Relaxed structures: Im-3m Li(100) on I-4 Ti3Ge(100)

4 cells of Li(100) on 1 of Ti3Ge(100), with [01-1] along [001]; the film is strained by +4.4% and +3.6% in the plane and −5.1% along its normal. The learned potential PET-MAD placed the film on the substrate, for up to three pairs of terminations. DFT then relaxed up to 6 Å on each side of the interface, with the rest of the substrate held and the rest of the film rigid, and the same atoms of each slab alone.

The interface (12 Ge, 28 Li and 36 Ti atoms), relaxed in r2SCAN+rVV10:
76
Lattice="5.1291 0 0 0 10.1844 0 0 0 38.4" pbc="T T F"
Ti 3.742 5.272 6.642
Ge 1.17 5.41 6.887
Ti 5.1 7.781 7.018
Ti 2.695 2.141 7.307
Ge 3.637 9.838 7.735
Ti 5.112 3.343 7.993
Ti 2.588 7.265 8.183
Ti 1.106 9.943 8.57
Ti 2.747 4.273 9.009
Ti 4.937 6.152 9.21
Ge 1.407 2.115 9.689
Ti 3.936 1.447 9.761
Ti 3.907 8.728 10.249
Ge 1.376 8.06 10.393
Ti 4.939 4 10.921
Ti 2.739 5.961 11.168
Ti 1.18 0.249 11.488
Ti 2.602 2.885 11.919
Ge 3.725 0.374 12.167
Ti 5.091 6.967 12.25
Ti 2.527 8.309 12.929
Ge 1.16 4.718 13.012
Ti 0.038 2.207 13.261
Ti 3.752 4.807 13.668
Ti 0.195 9.33 14.042
Ti 2.369 1.093 14.282
Ge 3.969 7.216 14.762
Ti 1.377 6.56 14.85
Ti 1.377 3.625 15.421
Ge 3.969 2.968 15.509
Ti 2.366 9.094 15.997
Ti 0.184 0.829 16.254
Ti 3.724 5.377 16.57
Ti 0.034 7.979 16.999
Ge 1.139 5.487 17.217
Ti 2.542 1.803 17.309
Ti 5.072 3.222 18.026
Ge 3.721 9.772 18.147
Ti 2.582 7.281 18.434
Ti 1.182 9.852 18.815
Ti 2.697 4.28 19.06
Ti 4.968 6.178 19.348
Ge 1.442 2.046 19.811
Ti 3.965 1.47 19.928
Ti 3.92 8.692 20.518
Ti 0.052 4.006 20.747
Ge 1.316 8.13 20.772
Ti 2.775 5.992 21.034
Li 1.094 0.443 21.736
Li 2.598 3.182 22.047
Li 0.186 6.363 22.348
Li 2.562 8.238 23.024
Li 3.609 0.855 23.306
Li 0.081 8.614 23.559
Li 0.293 3.493 23.728
Li 3.034 5.564 23.924
Li 0.84 0.764 25.192
Li 0.563 6.018 25.313
Li 3.032 3.145 25.354
Li 3.133 8.409 25.572
Li 3.177 0.766 26.97
Li 0.613 3.312 26.97
Li 3.177 5.858 26.97
Li 0.613 8.404 26.97
Li 0.611 0.767 28.578
Li 3.175 3.313 28.578
Li 0.611 5.859 28.578
Li 3.175 8.405 28.578
Li 3.175 0.772 30.145
Li 0.61 3.318 30.145
Li 3.175 5.864 30.145
Li 0.61 8.41 30.145
Li 0.607 0.773 31.888
Li 3.171 3.319 31.888
Li 0.607 5.865 31.888
Li 3.171 8.411 31.888

The slab of I-4 Ti3Ge(100) alone (12 Ge and 36 Ti atoms), relaxed in r2SCAN+rVV10:
48
Lattice="5.1291 0 0 0 10.1844 0 0 0 28" pbc="T T F"
Ti 3.742 5.272 6.836
Ge 1.17 5.41 7.081
Ti 5.1 7.781 7.212
Ti 2.695 2.141 7.501
Ge 3.637 9.838 7.93
Ti 5.112 3.343 8.188
Ti 2.588 7.265 8.377
Ti 1.106 9.943 8.764
Ti 2.747 4.273 9.203
Ti 4.937 6.152 9.404
Ge 1.407 2.115 9.884
Ti 3.936 1.447 9.956
Ti 3.907 8.728 10.443
Ge 1.376 8.06 10.587
Ti 4.939 4 11.116
Ti 2.739 5.961 11.362
Ti 1.18 0.249 11.683
Ti 2.602 2.885 12.113
Ge 3.725 0.374 12.362
Ti 5.091 6.967 12.445
Ti 2.527 8.309 13.123
Ge 1.16 4.718 13.206
Ti 0.038 2.207 13.455
Ti 3.752 4.807 13.863
Ti 0.195 9.33 14.237
Ti 2.369 1.093 14.476
Ti 1.377 6.56 15.045
Ge 3.969 7.216 14.956
Ti 1.377 3.625 15.616
Ge 3.969 2.968 15.704
Ti 2.379 9.095 16.147
Ti 0.18 0.833 16.439
Ti 3.714 5.377 16.772
Ti 0.038 7.988 17.199
Ge 1.129 5.486 17.407
Ti 2.53 1.823 17.524
Ti 5.056 3.254 18.243
Ge 3.712 9.78 18.302
Ti 2.567 7.296 18.597
Ti 1.172 9.876 19.04
Ti 2.663 4.295 19.291
Ti 4.975 6.197 19.537
Ti 3.917 1.524 19.995
Ge 1.394 2.018 20.106
Ti 3.847 8.656 20.635
Ti 0.127 4.053 20.895
Ge 1.273 8.139 20.948
Ti 2.639 6.048 21.165

The strained slab of Im-3m Li(100) alone (28 Li atoms), relaxed in r2SCAN+rVV10:
28
Lattice="5.1291 0 0 0 10.1844 0 0 0 23.04" pbc="T T F"
Li 0.677 0.771 6.6
Li 3.242 3.317 6.6
Li 0.677 5.864 6.6
Li 3.242 8.41 6.6
Li 3.245 0.77 8.345
Li 0.68 3.316 8.345
Li 3.245 5.862 8.345
Li 0.68 8.408 8.345
Li 0.682 0.766 9.911
Li 3.247 3.312 9.911
Li 0.682 5.858 9.911
Li 3.247 8.404 9.911
Li 3.248 0.764 11.521
Li 0.683 3.31 11.521
Li 3.248 5.856 11.521
Li 0.683 8.402 11.521
Li 0.681 0.765 13.129
Li 3.246 3.311 13.129
Li 0.681 5.858 13.129
Li 3.246 8.404 13.129
Li 3.245 0.77 14.696
Li 0.681 3.316 14.696
Li 3.245 5.862 14.696
Li 0.681 8.409 14.696
Li 0.677 0.771 16.44
Li 3.242 3.317 16.44
Li 0.677 5.863 16.44
Li 3.242 8.409 16.44

The interface (12 Ge, 28 Li and 36 Ti atoms), relaxed in r2SCAN+rVV10:
76
Lattice="5.1291 0 0 0 10.1844 0 0 0 38.4" pbc="T T F"
Ge 3.887 2.988 6.61
Ti 1.266 3.464 6.747
Ti 2.197 9.28 7.418
Ti 5.127 0.922 7.674
Ti 3.764 5.325 7.842
Ge 1.182 5.601 8.157
Ti 5.084 7.938 8.305
Ti 2.499 1.835 8.551
Ti 5.113 3.283 9.216
Ge 3.662 9.783 9.386
Ti 2.595 7.296 9.529
Ti 1.129 9.914 9.978
Ti 2.734 4.289 10.264
Ti 4.942 6.16 10.488
Ge 1.415 2.163 11.049
Ti 3.957 1.49 11.14
Ti 3.939 8.691 11.722
Ge 1.399 8.039 11.791
Ti 4.934 3.999 12.263
Ti 2.76 5.946 12.502
Ti 1.188 0.285 12.876
Ti 2.602 2.885 13.284
Ge 3.725 0.374 13.533
Ti 5.091 6.967 13.616
Ti 2.527 8.309 14.295
Ge 1.16 4.718 14.377
Ti 0.038 2.207 14.626
Ti 3.752 4.807 15.034
Ti 0.195 9.33 15.408
Ti 2.369 1.093 15.647
Ge 3.969 7.223 16.112
Ti 1.381 6.573 16.178
Ti 1.403 3.608 16.774
Ge 3.988 2.952 16.878
Ti 2.369 9.064 17.422
Ti 0.169 0.802 17.608
Ti 3.694 5.394 17.955
Ti 0.009 7.957 18.386
Ge 1.121 5.495 18.52
Ti 2.541 1.851 18.722
Ti 0.022 3.229 19.366
Ge 3.724 9.704 19.693
Ti 2.466 7.324 19.797
Ti 1.156 9.939 19.998
Ti 2.603 4.203 20.302
Ti 4.755 5.922 20.5
Ti 3.966 1.674 21.139
Ge 1.438 2.015 21.355
Li 4.838 8.409 21.884
Li 0.105 3.902 22.372
Li 2.263 6.165 22.424
Li 2.614 9.8 22.351
Li 2.613 3.2 23.445
Li 0.269 0.828 23.506
Li 4.72 6.11 23.884
Li 2.009 8.111 24.176
Li 2.62 0.784 25.268
Li 4.99 3.262 25.319
Li 4.693 8.61 25.261
Li 2.295 5.554 25.435
Li 4.961 0.716 26.989
Li 2.397 3.263 26.989
Li 4.961 5.809 26.989
Li 2.397 8.355 26.989
Li 2.395 0.718 28.597
Li 4.959 3.264 28.597
Li 2.395 5.81 28.597
Li 4.959 8.356 28.597
Li 4.958 0.723 30.164
Li 2.394 3.269 30.164
Li 4.958 5.815 30.164
Li 2.394 8.361 30.164
Li 2.39 0.723 31.907
Li 4.955 3.27 31.907
Li 2.39 5.816 31.907
Li 4.955 8.362 31.907

The slab of I-4 Ti3Ge(100) alone (12 Ge and 36 Ti atoms), relaxed in r2SCAN+rVV10:
48
Lattice="5.1291 0 0 0 10.1844 0 0 0 28" pbc="T T F"
Ge 3.887 2.988 6.651
Ti 1.266 3.464 6.788
Ti 2.197 9.28 7.458
Ti 5.127 0.922 7.715
Ti 3.764 5.325 7.883
Ge 1.182 5.601 8.198
Ti 5.084 7.938 8.345
Ti 2.499 1.835 8.592
Ti 5.113 3.283 9.257
Ge 3.662 9.783 9.427
Ti 2.595 7.296 9.569
Ti 1.129 9.914 10.019
Ti 2.734 4.289 10.305
Ti 4.942 6.16 10.529
Ge 1.415 2.163 11.089
Ti 3.957 1.49 11.181
Ge 1.399 8.039 11.832
Ti 3.939 8.691 11.762
Ti 4.934 3.999 12.304
Ti 2.76 5.946 12.543
Ti 1.188 0.285 12.917
Ti 2.602 2.885 13.325
Ge 3.725 0.374 13.574
Ti 5.091 6.967 13.656
Ti 2.527 8.309 14.335
Ge 1.16 4.718 14.418
Ti 0.038 2.207 14.667
Ti 3.752 4.807 15.075
Ti 0.195 9.33 15.448
Ti 2.369 1.093 15.688
Ti 1.377 6.579 16.216
Ge 3.968 7.23 16.165
Ti 1.391 3.612 16.808
Ge 3.981 2.946 16.913
Ti 2.381 9.074 17.478
Ti 0.175 0.815 17.662
Ti 3.683 5.382 17.988
Ti 0.022 7.984 18.444
Ge 1.106 5.506 18.548
Ti 2.519 1.889 18.773
Ti 5.086 3.252 19.419
Ti 2.535 7.34 19.719
Ge 3.734 9.75 19.743
Ti 1.175 10.03 20.103
Ti 2.542 4.245 20.327
Ti 4.777 5.938 20.533
Ti 3.833 1.666 21.229
Ge 1.328 2.154 21.385

The interface (12 Ge, 28 Li and 36 Ti atoms), relaxed in r2SCAN+rVV10:
76
Lattice="5.1291 0 0 0 10.1844 0 0 0 38.4" pbc="T T F"
Ti 0.023 9.218 6.736
Ti 2.623 1.053 6.997
Ge 3.809 7.12 6.957
Ti 1.258 6.614 7.264
Ge 3.986 3.044 7.76
Ti 1.37 3.551 7.886
Ti 2.373 9.087 8.362
Ti 0.118 0.812 8.62
Ti 3.755 5.371 8.858
Ti 0 7.967 9.305
Ge 1.161 5.481 9.595
Ti 2.523 1.853 9.684
Ti 5.101 3.232 10.351
Ge 3.697 9.783 10.475
Ti 2.592 7.294 10.702
Ti 1.155 9.903 11.138
Ti 2.769 4.243 11.445
Ti 4.934 6.186 11.716
Ge 1.405 2.124 12.196
Ti 3.942 1.467 12.285
Ge 1.405 8.06 12.944
Ti 3.942 8.717 12.856
Ti 4.934 3.999 13.424
Ti 2.76 5.946 13.664
Ti 1.188 0.285 14.037
Ti 2.602 2.885 14.445
Ge 3.725 0.374 14.694
Ti 5.091 6.967 14.777
Ge 1.16 4.718 15.538
Ti 2.527 8.309 15.456
Ti 0.034 2.212 15.764
Ti 3.745 4.817 16.195
Ti 0.183 9.305 16.55
Ti 2.38 1.101 16.774
Ge 3.962 7.196 17.301
Ti 1.369 6.552 17.42
Ti 1.4 3.615 17.928
Ge 3.99 2.981 18.007
Ti 2.412 9.1 18.514
Ti 0.188 0.825 18.669
Ti 3.672 5.351 19.136
Ti 0.023 8.023 19.532
Ti 2.54 1.841 19.753
Ge 1.068 5.455 19.829
Ti 0.111 2.927 20.439
Ge 3.764 9.876 20.746
Ti 2.458 7.495 20.774
Ti 1.214 10.084 21.04
Li 2.384 4.233 21.672
Li 4.814 5.838 21.846
Li 3.609 1.583 22.452
Li 5.062 8.305 22.625
Li 1.135 1.956 23.433
Li 2.945 9.338 23.441
Li 1.878 6.547 23.668
Li 4.119 4.134 23.833
Li 0.956 9.464 25.146
Li 4.15 6.812 25.173
Li 3.826 1.587 25.342
Li 1.433 4.18 25.292
Li 1.308 1.669 26.856
Li 3.873 4.215 26.856
Li 1.308 6.761 26.856
Li 3.873 9.308 26.856
Li 3.871 1.671 28.464
Li 1.306 4.217 28.464
Li 3.871 6.763 28.464
Li 1.306 9.309 28.464
Li 1.306 1.675 30.031
Li 3.87 4.221 30.031
Li 1.306 6.768 30.031
Li 3.87 9.314 30.031
Li 3.867 1.676 31.774
Li 1.302 4.222 31.774
Li 3.867 6.769 31.774
Li 1.302 9.315 31.774

The slab of I-4 Ti3Ge(100) alone (12 Ge and 36 Ti atoms), relaxed in r2SCAN+rVV10:
48
Lattice="5.1291 0 0 0 10.1844 0 0 0 28" pbc="T T F"
Ti 0.023 9.218 6.845
Ti 2.623 1.053 7.105
Ge 3.809 7.12 7.066
Ti 1.258 6.614 7.373
Ge 3.986 3.044 7.869
Ti 1.37 3.551 7.994
Ti 2.373 9.087 8.47
Ti 0.118 0.812 8.728
Ti 3.755 5.371 8.966
Ti 0 7.967 9.414
Ge 1.161 5.481 9.703
Ti 2.523 1.853 9.793
Ti 5.101 3.232 10.46
Ge 3.697 9.783 10.584
Ti 2.592 7.294 10.81
Ti 1.155 9.903 11.246
Ti 2.769 4.243 11.554
Ti 4.934 6.186 11.825
Ge 1.405 2.124 12.305
Ti 3.942 1.467 12.393
Ti 3.942 8.717 12.964
Ge 1.405 8.06 13.052
Ti 4.934 3.999 13.533
Ti 2.76 5.946 13.772
Ti 1.188 0.285 14.146
Ti 2.602 2.885 14.554
Ge 3.725 0.374 14.802
Ti 5.091 6.967 14.885
Ge 1.16 4.718 15.647
Ti 2.527 8.309 15.564
Ti 0.03 2.219 15.873
Ti 3.739 4.819 16.305
Ti 0.171 9.296 16.646
Ti 2.382 1.119 16.879
Ge 3.957 7.189 17.417
Ti 1.364 6.541 17.562
Ge 4.003 2.999 18.123
Ti 1.41 3.635 18.058
Ti 2.418 9.13 18.594
Ti 0.173 0.798 18.776
Ti 3.634 5.356 19.269
Ti 0.066 7.998 19.633
Ti 2.544 1.727 19.76
Ge 1.023 5.451 20.075
Ti 0.161 2.898 20.495
Ti 2.529 7.486 20.788
Ge 3.794 9.872 20.882
Ti 1.252 10.002 21.116
